Relaxed structures: I-42d ZnSnP2(110) on F-43m LiZnP(110)

1 cell of ZnSnP2(110) on 2 of LiZnP(110), with [1-1-1] along [1-1-2]; the film is strained by +1.0% and +0.8% in the plane and −0.5% along its normal. The learned potential PET-MAD placed the film on the substrate, for up to three pairs of terminations. DFT then relaxed up to 6 Å on each side of the interface, with the rest of the substrate held and the rest of the film rigid, and the same atoms of each slab alone.

The interface (22 Li, 46 P, 12 Sn and 34 Zn atoms), relaxed in r2SCAN+rVV10:
114
Lattice="4.023 5.6894 0 -4.023 5.6894 0 0 0 57.6" pbc="T T F"
Li 0.002 5.625 6.659
Li 0.002 11.315 6.659
P -2.01 7.103 6.85
P 2.013 7.103 6.85
Zn 0 2.505 7.292
Zn 0 8.194 7.292
P 0.001 4.304 8.844
Zn -2.01 5.736 8.845
Zn 2.013 5.736 8.845
P 0.001 9.994 8.844
Li -2.011 2.892 8.947
Li 2.012 2.892 8.947
Zn 0 2.832 10.895
Li 0.002 5.682 10.885
P -2.011 7.106 10.902
P 2.012 7.106 10.902
Zn 0 8.521 10.895
Li 0.002 11.372 10.885
Li -2.012 2.845 12.89
Li 2.012 2.845 12.89
P 0 4.267 12.89
Zn -2.012 5.689 12.89
Zn 2.012 5.689 12.89
P 0 9.957 12.89
Li 0 0 14.902
Zn 0 2.845 14.902
Li 0 5.689 14.902
P -2.012 7.112 14.902
P 2.012 7.112 14.902
Zn 0 8.534 14.902
Li -2.012 2.845 16.913
Li 2.012 2.845 16.913
P 0 4.267 16.913
Zn -2.012 5.689 16.913
Zn 2.012 5.689 16.913
P 0 9.957 16.913
Li 0 0 18.925
Zn 0 2.845 18.925
Li 0 5.689 18.925
P -2.012 7.112 18.925
P 2.012 7.112 18.925
Zn 0 8.534 18.925
Li -2.012 2.845 20.936
Li 2.012 2.845 20.936
P 0 4.267 20.936
Zn -2.012 5.689 20.936
Zn 2.012 5.689 20.936
P 0 9.957 20.936
Zn -0.004 2.84 22.937
Li 0.002 5.688 22.945
Li 4.018 5.687 22.942
P 2.01 7.11 22.934
Zn 0.001 8.531 22.936
P -2.013 7.106 22.953
Li 2.013 2.873 24.927
P 0 4.255 24.949
Li 2.005 8.528 24.944
P -0.005 9.943 24.942
Zn -2.024 5.671 24.959
Zn 2.018 5.717 24.956
Li 0.053 5.758 26.843
Li 3.95 5.693 26.895
Zn -0.048 2.845 26.984
P -2.014 7.145 26.959
P 2.01 7.145 26.962
Zn 0.048 8.56 27.015
P 0.091 4.304 28.901
P -0.106 9.942 28.948
Zn 2.054 5.756 28.951
Sn -2.061 5.671 29.055
P 1.901 7.179 30.839
Zn -0.013 8.616 30.902
Sn -0.006 2.855 30.965
P -1.913 7.177 31.056
P 0.071 10.015 32.825
Zn -2.03 5.732 32.932
Sn 2 5.742 32.909
P -0.098 4.331 33.003
P -2.115 7.174 34.814
Zn -0.015 2.9 34.9
Sn -0.015 8.582 34.899
P 2.084 7.175 34.983
P 0.072 4.332 36.797
Sn -2.027 5.737 36.88
Zn 1.998 5.743 36.881
P -0.102 10.018 36.965
P 1.908 7.174 38.777
Sn -0.015 2.892 38.862
P -1.939 7.175 38.946
Zn -0.015 8.589 38.863
Zn -2.025 5.743 40.844
Sn 1.996 5.737 40.843
P 0.072 10.022 40.76
P -0.102 4.329 40.928
P -2.115 7.174 42.74
Zn -0.015 2.9 42.826
Sn -0.015 8.582 42.825
P 2.084 7.175 42.909
P 0.072 4.332 44.723
Sn -2.027 5.737 44.806
Zn 1.998 5.743 44.807
P -0.102 10.018 44.891
P 1.91 7.158 46.696
Sn -0.022 2.891 46.779
Zn -0.011 8.578 46.771
P -1.946 7.161 46.892
P 0.101 10.045 48.68
P -0.117 4.34 48.847
Sn 2.004 5.713 48.783
Zn -2.02 5.804 48.893
Zn 0.042 2.535 50.334
Sn -0.102 8.208 50.347
P 2.047 7.068 50.91
P -2.106 7.009 50.969

The strained slab of I-42d ZnSnP2(110) alone (24 P, 12 Sn and 12 Zn atoms), relaxed in r2SCAN+rVV10:
48
Lattice="4.023 5.6894 0 -4.023 5.6894 0 0 0 35.84" pbc="T T F"
P -0.109 9.832 6.799
P 0.04 4.205 6.863
Sn -2.121 5.332 7.442
Zn 2.044 5.344 7.466
P 1.892 7.162 8.923
Zn 0.001 8.638 8.886
Sn -0.015 2.854 8.983
P -1.907 7.193 9.088
P 0.062 9.996 10.879
Zn -2.024 5.718 11.002
Sn 1.983 5.72 10.996
P -0.108 4.297 11.07
P -2.12 7.162 12.882
Zn -0.021 2.888 12.967
Sn -0.02 8.569 12.966
P 2.079 7.163 13.051
P 0.066 4.32 14.864
Sn -2.033 5.725 14.947
Zn 1.992 5.73 14.948
P -0.108 10.006 15.033
P 1.903 7.162 16.845
Sn -0.02 2.88 16.929
Zn -0.021 8.577 16.93
P -1.944 7.163 17.014
P 0.066 10.009 18.827
Zn -2.031 5.73 18.911
Sn 1.99 5.725 18.91
P -0.108 4.316 18.995
P -2.12 7.162 20.807
Zn -0.021 2.888 20.893
Sn -0.02 8.569 20.892
P 2.079 7.163 20.977
P 0.066 4.32 22.79
Sn -2.033 5.725 22.873
Zn 1.992 5.73 22.874
P -0.108 10.006 22.958
Sn -0.027 2.878 24.846
P 1.905 7.146 24.763
Zn -0.016 8.566 24.838
P -1.952 7.149 24.959
P 0.096 10.033 26.747
P -0.122 4.327 26.914
Sn 1.999 5.7 26.851
Zn -2.026 5.792 26.961
Zn 0.037 2.523 28.401
Sn -0.107 8.196 28.415
P -2.112 6.997 29.037
P 2.042 7.056 28.977
